Relaxed point defects in PaNO (Pnma)

Each is one defect in a periodic cell, named by the atoms that it adds and removes. Nearby atoms may have rearranged, and its site needn't be the most stable one. Unless it was free, the lattice is the bulk crystal's, which may come from another functional.

C in place of one N atom (CN23O24Pa24, charge +1), loosely relaxed in r2SCAN:
72
Lattice="7.6227 -3.8217 -5.4164 7.6227 -3.8217 5.4164 -7.6227 -7.6435 0" pbc="T T T"
Pa 6.638 -6.706 -4.124
Pa -1.066 -10.635 -3.969
Pa 2.772 -10.461 -4.019
Pa 2.831 -6.685 -3.996
O -0.97 -8.599 -2.905
N 4.742 -10.505 -2.784
O 6.697 -8.616 -2.76
N 4.753 -6.721 -2.769
N 2.773 -8.593 -2.685
O 6.658 -4.838 -2.686
N 4.724 -2.899 -2.683
N 2.822 -12.429 -2.64
O 0.869 -10.556 -2.589
O 0.865 -6.673 -2.643
O 8.505 -6.685 -2.634
N 2.787 -4.79 -2.631
Pa 4.754 -12.47 -1.494
Pa 4.772 -8.62 -1.455
Pa -2.896 -8.568 -1.41
Pa 4.723 -4.791 -1.375
Pa 0.947 -8.602 -1.3
Pa 8.566 -8.568 -1.282
Pa 0.96 -4.762 -1.27
Pa 8.579 -4.769 -1.257
N 7.156 -13.49 -0.443
O 4.931 -10.706 -0.078
N -1.002 -8.583 -0.123
O -2.928 -6.681 -0.073
O 4.694 -6.675 -0.068
N -0.992 -4.786 -0.063
O 2.885 -12.387 0.045
N 8.514 -10.53 0.04
O 2.976 -8.676 0
N 14.223 -8.66 0.002
N 6.611 -8.559 -0.036
N 1.012 -6.708 0.041
O 12.252 -6.656 0.002
O -4.668 -4.731 0.002
N 6.604 -4.737 -0.017
O 4.669 -2.808 -0.02
C 8.383 -14.059 0.073
N 0.975 -10.486 0.063
O 10.483 -8.611 0.079
O -4.824 -8.515 0.054
N 8.594 -6.665 0.075
O 2.895 -4.755 0.078
N 0.97 -2.863 0.064
Pa -0.955 -10.476 1.285
Pa -0.991 -6.677 1.255
Pa 6.65 -6.64 1.291
Pa 2.866 -10.521 1.395
Pa 6.677 -10.41 1.354
Pa 10.436 -6.678 1.443
Pa 2.88 -6.649 1.391
Pa 2.816 -2.833 1.427
N 4.818 -10.46 2.642
O -0.92 -8.505 2.597
N 4.814 -6.63 2.645
O 0.98 -10.47 2.694
O 6.728 -8.559 2.651
N 2.892 -8.545 2.678
O 0.946 -6.619 2.714
O 6.716 -4.719 2.678
N 4.791 -2.826 2.658
N 2.826 -12.399 2.762
O 8.507 -6.641 2.79
N 2.83 -4.733 2.79
Pa 4.78 -8.565 3.991
Pa 1.095 -8.493 3.976
Pa 4.757 -4.752 4.022
Pa 8.526 -4.741 4.119
O 4.7 -6.677 5.351

C in place of one N atom (CN23O24Pa24, charge +3), loosely relaxed in r2SCAN:
72
Lattice="7.6227 -3.8217 -5.4164 7.6227 -3.8217 5.4164 -7.6227 -7.6435 0" pbc="T T T"
Pa 6.653 -6.724 -4.13
Pa 2.878 -10.481 -3.957
Pa 2.852 -6.694 -4.009
Pa -1.133 -10.675 -3.894
N 4.769 -10.527 -2.782
O -0.994 -8.618 -2.787
O 6.712 -8.618 -2.766
N 4.765 -6.732 -2.776
O 0.876 -10.548 -2.673
N 2.811 -8.636 -2.688
O 0.882 -6.728 -2.678
O 6.651 -4.864 -2.665
N 4.7 -2.92 -2.656
N 2.836 -12.402 -2.642
O 8.525 -6.674 -2.648
N 2.781 -4.818 -2.642
Pa 4.724 -12.452 -1.478
Pa -2.886 -8.573 -1.397
Pa 4.795 -8.62 -1.438
Pa 4.712 -4.812 -1.363
Pa 0.951 -8.616 -1.29
Pa 8.586 -8.557 -1.284
Pa 0.961 -4.791 -1.287
Pa 8.571 -4.772 -1.253
O 4.918 -10.705 -0.064
N -0.996 -8.595 -0.062
O 4.713 -6.692 -0.072
N -0.979 -4.796 -0.064
C 8.151 -13.913 0.013
N 7.22 -12.981 -0.015
O 2.895 -12.413 0.041
N 8.573 -10.481 0.012
O 2.982 -8.683 -0.002
N 6.624 -8.586 -0.034
O -2.907 -6.683 -0.049
N 1.019 -6.723 0.017
O 12.349 -6.631 0.001
O -4.729 -4.8 0.002
N 6.603 -4.74 -0.013
N 0.987 -2.868 0.039
O 4.65 -2.794 -0.002
N 0.988 -10.505 0.063
O 10.533 -8.58 0.072
O -4.875 -8.444 0.061
N 8.599 -6.664 0.068
O 2.901 -4.767 0.071
Pa -0.954 -10.488 1.29
Pa 6.703 -10.454 1.34
Pa -0.956 -6.69 1.254
Pa 6.66 -6.666 1.29
Pa 2.882 -10.53 1.397
Pa 2.907 -6.651 1.365
Pa 10.438 -6.698 1.444
Pa 2.822 -2.845 1.43
N 4.816 -10.486 2.647
O 6.738 -8.605 2.645
N 4.837 -6.641 2.643
O -0.893 -8.544 2.693
N 2.919 -8.541 2.655
O 0.967 -6.605 2.672
O 6.738 -4.728 2.684
N 4.8 -2.824 2.682
N 2.808 -12.425 2.766
O 0.976 -10.476 2.766
O 8.511 -6.672 2.774
N 2.854 -4.734 2.776
Pa 1.128 -8.433 3.898
Pa 4.802 -8.582 3.973
Pa 4.767 -4.764 4.01
Pa 8.547 -4.816 4.09
O 4.714 -6.699 5.344
N 6.655 -4.793 5.405

C in place of one N atom (CN23O24Pa24, charge +2, atomic moments summing to 0.7 μB), loosely relaxed in r2SCAN:
72
Lattice="7.6227 -3.8217 -5.4164 7.6227 -3.8217 5.4164 -7.6227 -7.6435 0" pbc="T T T"
Pa 6.643 -6.717 -4.134
Pa 2.817 -10.46 -3.989
Pa 2.842 -6.689 -4.01
Pa -1.114 -10.661 -3.932
N 4.748 -10.519 -2.789
O -0.991 -8.613 -2.828
O 6.698 -8.62 -2.77
N 4.758 -6.728 -2.779
N 2.788 -8.612 -2.693
O 0.87 -6.705 -2.667
O 6.652 -4.857 -2.683
N 4.702 -2.909 -2.67
N 2.823 -12.417 -2.648
O 0.864 -10.556 -2.617
O 8.51 -6.683 -2.646
N 2.779 -4.805 -2.642
Pa 4.736 -12.466 -1.487
Pa -2.893 -8.57 -1.404
Pa 4.78 -8.621 -1.45
Pa 4.713 -4.803 -1.376
Pa 0.949 -8.613 -1.298
Pa 8.573 -8.567 -1.29
Pa 0.956 -4.775 -1.286
Pa 8.57 -4.776 -1.257
N 7.183 -13.108 -0.142
O 4.921 -10.708 -0.078
N -1 -8.592 -0.093
O -2.922 -6.684 -0.066
O 4.698 -6.686 -0.076
N -0.986 -4.793 -0.07
O 2.888 -12.403 0.036
N 8.554 -10.494 0.019
O 2.975 -8.684 -0.008
N 6.614 -8.579 -0.043
N 1.012 -6.718 0.02
O 12.297 -6.65 0
O -4.69 -4.755 -0.01
N 6.596 -4.741 -0.022
N 0.973 -2.864 0.049
O 4.646 -2.8 -0.011
C 8.263 -13.964 0.058
N 0.974 -10.501 0.068
O 10.508 -8.594 0.069
O -4.867 -8.466 0.055
N 8.591 -6.67 0.067
O 2.895 -4.766 0.068
Pa -0.977 -6.685 1.247
Pa -0.965 -10.485 1.283
Pa 6.698 -10.458 1.334
Pa 6.651 -6.66 1.286
Pa 2.87 -10.532 1.385
Pa 2.887 -6.652 1.371
Pa 10.431 -6.688 1.439
Pa 2.81 -2.841 1.424
N 4.812 -10.48 2.636
O 6.731 -8.595 2.638
O -0.908 -8.526 2.638
N 4.821 -6.643 2.637
O 0.958 -10.469 2.741
N 2.905 -8.552 2.656
O 0.952 -6.614 2.683
O 6.721 -4.728 2.672
N 4.795 -2.829 2.672
N 2.811 -12.409 2.76
O 8.503 -6.658 2.777
N 2.841 -4.735 2.774
Pa 1.11 -8.46 3.925
Pa 4.794 -8.577 3.977
Pa 4.756 -4.763 4.01
Pa 8.526 -4.777 4.101
O 4.711 -6.684 5.342
N 6.622 -4.803 5.4

C in place of one N atom (CN47O48Pa48, charge -1), loosely relaxed in r2SCAN:
144
Lattice="-7.6227 0 10.8328 7.6227 0 10.8328 -7.6227 11.4652 0" pbc="T T T"
Pa -0.958 0.955 1.284
Pa -4.772 8.602 1.424
O -0.905 2.876 2.649
N -2.827 4.778 2.637
O -8.528 10.499 2.65
O 0.899 0.955 2.817
N -4.802 6.687 2.782
O -6.723 8.596 2.785
Pa -2.851 2.866 3.99
Pa -2.852 6.689 3.987
Pa 0.96 2.865 4.135
Pa -6.663 6.689 4.134
Pa -6.663 10.511 4.135
O -2.909 0.955 5.344
N -0.991 2.866 5.349
O -2.909 4.778 5.343
N -0.99 6.688 5.343
O -2.911 8.597 5.344
N -8.614 10.509 5.349
N 0.992 0.955 5.504
O -4.712 2.867 5.482
N -6.632 4.777 5.486
O -4.71 6.688 5.488
N -6.631 8.596 5.492
O -4.71 10.509 5.494
Pa -0.959 0.955 6.702
Pa -0.958 4.776 6.699
Pa -8.581 8.6 6.699
Pa -4.77 0.955 6.84
Pa 2.856 0.956 6.848
Pa -4.769 4.774 6.843
Pa -4.769 8.598 6.845
N -2.814 0.956 8.05
N 4.801 0.956 8.05
O -0.896 2.868 8.054
N -2.817 4.781 8.05
O -8.521 6.687 8.051
O -0.898 6.689 8.05
N -10.44 8.595 8.05
N -2.821 8.594 8.05
O -8.519 10.508 8.054
O 0.901 0.955 8.203
N -4.782 2.868 8.182
N 2.819 2.869 8.199
O -6.72 4.779 8.191
O 0.901 4.78 8.198
N -4.8 6.686 8.196
O -6.721 8.596 8.198
N -12.405 10.508 8.182
N -4.805 10.507 8.199
Pa -2.852 2.867 9.408
Pa -10.473 6.688 9.406
Pa -2.85 6.688 9.407
Pa -10.475 10.51 9.408
Pa -2.85 10.509 9.41
Pa -6.66 2.855 9.553
Pa 0.96 2.868 9.552
Pa -6.662 6.682 9.553
Pa 0.961 6.694 9.553
Pa -6.663 10.508 9.553
O -2.897 0.956 10.754
O 4.698 0.955 10.757
N -8.639 2.892 10.76
N -0.986 2.87 10.762
O -10.545 4.787 10.76
O -2.9 4.787 10.76
N -8.611 6.686 10.757
N -0.989 6.69 10.757
O -10.522 8.589 10.759
O -2.922 8.589 10.76
N -8.609 10.506 10.762
N -1.017 10.484 10.761
C -6.638 0.955 10.895
N 0.99 0.956 10.903
O -4.684 2.893 10.903
O 2.907 2.87 10.907
N -6.632 4.788 10.911
N 0.99 4.78 10.906
O -4.711 6.686 10.904
O 2.911 6.69 10.904
N -6.633 8.596 10.906
N 0.99 8.588 10.911
O -12.306 10.483 10.903
O -4.716 10.506 10.908
Pa -0.961 0.956 12.113
Pa -8.583 4.772 12.112
Pa -0.96 4.781 12.113
Pa -8.582 8.594 12.113
Pa -0.96 8.604 12.112
Pa -4.778 0.956 12.248
Pa 2.851 0.955 12.257
Pa -4.772 4.774 12.257
Pa 2.851 4.78 12.258
Pa -4.772 8.596 12.258
N -2.814 0.956 13.471
N 4.79 0.955 13.475
O -0.899 2.868 13.465
N -2.817 4.779 13.468
O -8.523 6.687 13.469
O -0.9 6.689 13.469
N -10.44 8.598 13.468
N -2.828 8.597 13.47
O -8.522 10.508 13.466
O 0.9 0.955 13.608
N -4.799 2.88 13.625
N 2.82 2.868 13.61
O -6.722 4.78 13.618
O 0.9 4.779 13.613
N -4.802 6.688 13.615
O -6.723 8.597 13.613
N -12.422 10.497 13.625
N -4.803 10.508 13.61
Pa -2.852 2.866 14.821
Pa -2.851 6.687 14.82
Pa -10.475 10.51 14.821
Pa -2.851 10.51 14.823
Pa 0.96 2.865 14.963
Pa -6.663 6.687 14.966
Pa -6.663 10.511 14.963
O -2.911 0.955 16.176
N -0.988 2.868 16.173
O -2.911 4.779 16.176
N -0.99 6.688 16.176
O -2.909 8.597 16.176
N -8.611 10.508 16.173
N 0.99 0.956 16.303
O -4.71 2.867 16.327
N -6.631 4.78 16.325
O -4.711 6.688 16.321
N -6.633 8.599 16.319
O -4.712 10.509 16.314
Pa -0.958 0.956 17.529
Pa -0.958 4.775 17.531
Pa -8.581 8.601 17.531
Pa -4.769 4.778 17.678
Pa -4.769 8.602 17.675
O -0.909 2.867 18.876
N -2.821 4.782 18.883
O -8.532 10.509 18.876
O 0.905 0.956 18.982
N -4.8 6.69 19.029
O -6.72 8.597 19.024
Pa -2.85 2.868 20.243
Pa -6.661 10.521 20.385

C in place of one N atom (CN47O48Pa48, atomic moments summing to 0.8 μB), relaxed in r2SCAN:
144
Lattice="-7.6227 0 10.8328 7.6227 0 10.8328 -7.6227 11.4652 0" pbc="T T T"
Pa -0.986 0.957 1.333
Pa -4.771 8.601 1.424
O -0.914 2.869 2.648
N -2.824 4.779 2.638
O -8.537 10.509 2.649
O 0.887 0.957 2.817
N -4.803 6.689 2.78
O -6.725 8.602 2.779
Pa -2.86 2.872 4
Pa -2.853 6.69 3.988
Pa 0.956 2.866 4.141
Pa -6.665 6.691 4.134
Pa -6.667 10.513 4.142
O -2.913 4.781 5.345
N -0.992 6.688 5.343
O -2.913 8.6 5.344
O -2.918 0.957 5.35
N -0.996 2.869 5.351
N -8.619 10.51 5.352
N 0.989 0.957 5.504
O -4.716 2.87 5.487
N -6.634 4.78 5.485
O -4.713 6.692 5.487
N -6.634 8.601 5.491
O -4.711 10.511 5.492
Pa -0.964 0.957 6.705
Pa -0.961 4.779 6.703
Pa -8.582 8.599 6.701
Pa -4.776 0.957 6.845
Pa 2.853 0.957 6.847
Pa -4.768 4.786 6.837
Pa -4.77 8.602 6.846
N -2.828 0.957 8.053
N 4.806 0.956 8.054
O -0.902 2.868 8.057
N -2.821 4.783 8.052
O -8.523 6.691 8.053
O -0.901 6.688 8.053
N -10.444 8.595 8.051
N -2.82 8.601 8.052
O -8.523 10.511 8.056
O 0.9 0.956 8.204
N -4.797 2.879 8.187
N 2.823 2.866 8.201
O -6.719 4.792 8.189
O 0.901 4.775 8.199
N -4.8 6.694 8.197
O -6.721 8.604 8.199
N -12.422 10.5 8.188
N -4.799 10.513 8.2
Pa -2.854 2.868 9.411
Pa -10.473 6.686 9.407
Pa -2.85 6.693 9.407
Pa -10.477 10.51 9.41
Pa -2.847 10.515 9.41
Pa -6.652 2.906 9.53
Pa 0.96 2.866 9.553
Pa -6.662 6.699 9.552
Pa 0.96 6.68 9.552
Pa -6.662 10.512 9.553
O -2.906 0.956 10.758
O 4.704 0.956 10.771
N -8.605 2.856 10.757
N -0.989 2.867 10.765
O -10.528 4.773 10.763
O -2.903 4.788 10.762
N -8.611 6.687 10.763
N -0.988 6.691 10.763
O -10.525 8.591 10.762
O -2.905 8.607 10.763
N -8.612 10.511 10.764
N -0.982 10.525 10.757
C -6.607 0.956 10.926
N 0.987 0.957 10.908
O -4.695 2.891 10.904
O 2.909 2.867 10.908
N -6.634 4.792 10.901
N 0.989 4.777 10.906
O -4.708 6.695 10.905
O 2.914 6.684 10.905
N -6.634 8.602 10.907
N 0.988 8.588 10.902
O -12.314 10.489 10.904
O -4.714 10.512 10.909
Pa -0.963 0.956 12.11
Pa -8.582 4.775 12.115
Pa -0.961 4.778 12.117
Pa -8.584 8.6 12.116
Pa -0.96 8.604 12.115
Pa -4.768 0.956 12.274
Pa 2.844 0.957 12.261
Pa -4.771 4.777 12.257
Pa 2.851 4.777 12.26
Pa -4.771 8.602 12.26
N -2.843 0.957 13.456
N 4.789 0.956 13.483
O -0.909 2.862 13.471
N -2.822 4.777 13.472
O -8.526 6.687 13.467
O -0.903 6.692 13.467
N -10.446 8.603 13.472
N -2.824 8.599 13.47
O -8.532 10.516 13.472
O 0.897 0.956 13.612
N -4.802 2.868 13.621
N 2.817 2.869 13.615
O -6.725 4.776 13.612
O 0.897 4.779 13.612
N -4.803 6.689 13.613
O -6.727 8.599 13.612
N -12.426 10.511 13.62
N -4.806 10.509 13.616
Pa -2.855 2.871 14.827
Pa -2.853 6.689 14.822
Pa -10.477 10.507 14.828
Pa -2.861 10.506 14.833
Pa 0.955 2.869 14.966
Pa -6.665 6.688 14.966
Pa -6.668 10.509 14.966
O -2.909 0.956 16.172
N -0.993 2.869 16.176
O -2.912 4.779 16.177
N -0.992 6.69 16.175
O -2.914 8.598 16.178
N -8.616 10.509 16.175
N 0.988 0.956 16.319
O -4.711 2.868 16.326
N -6.634 4.778 16.324
O -4.713 6.686 16.319
N -6.635 8.598 16.318
O -4.716 10.509 16.32
Pa -0.957 0.956 17.532
Pa -0.963 4.782 17.528
Pa -8.586 8.597 17.528
Pa -4.77 4.777 17.679
Pa -4.769 8.592 17.67
O -0.9 2.876 18.88
N -2.821 4.779 18.885
O -8.523 10.503 18.88
O 0.893 0.958 19.024
N -4.8 6.686 19.03
O -6.721 8.587 19.022
Pa -2.847 2.864 20.242
Pa -6.652 10.473 20.363
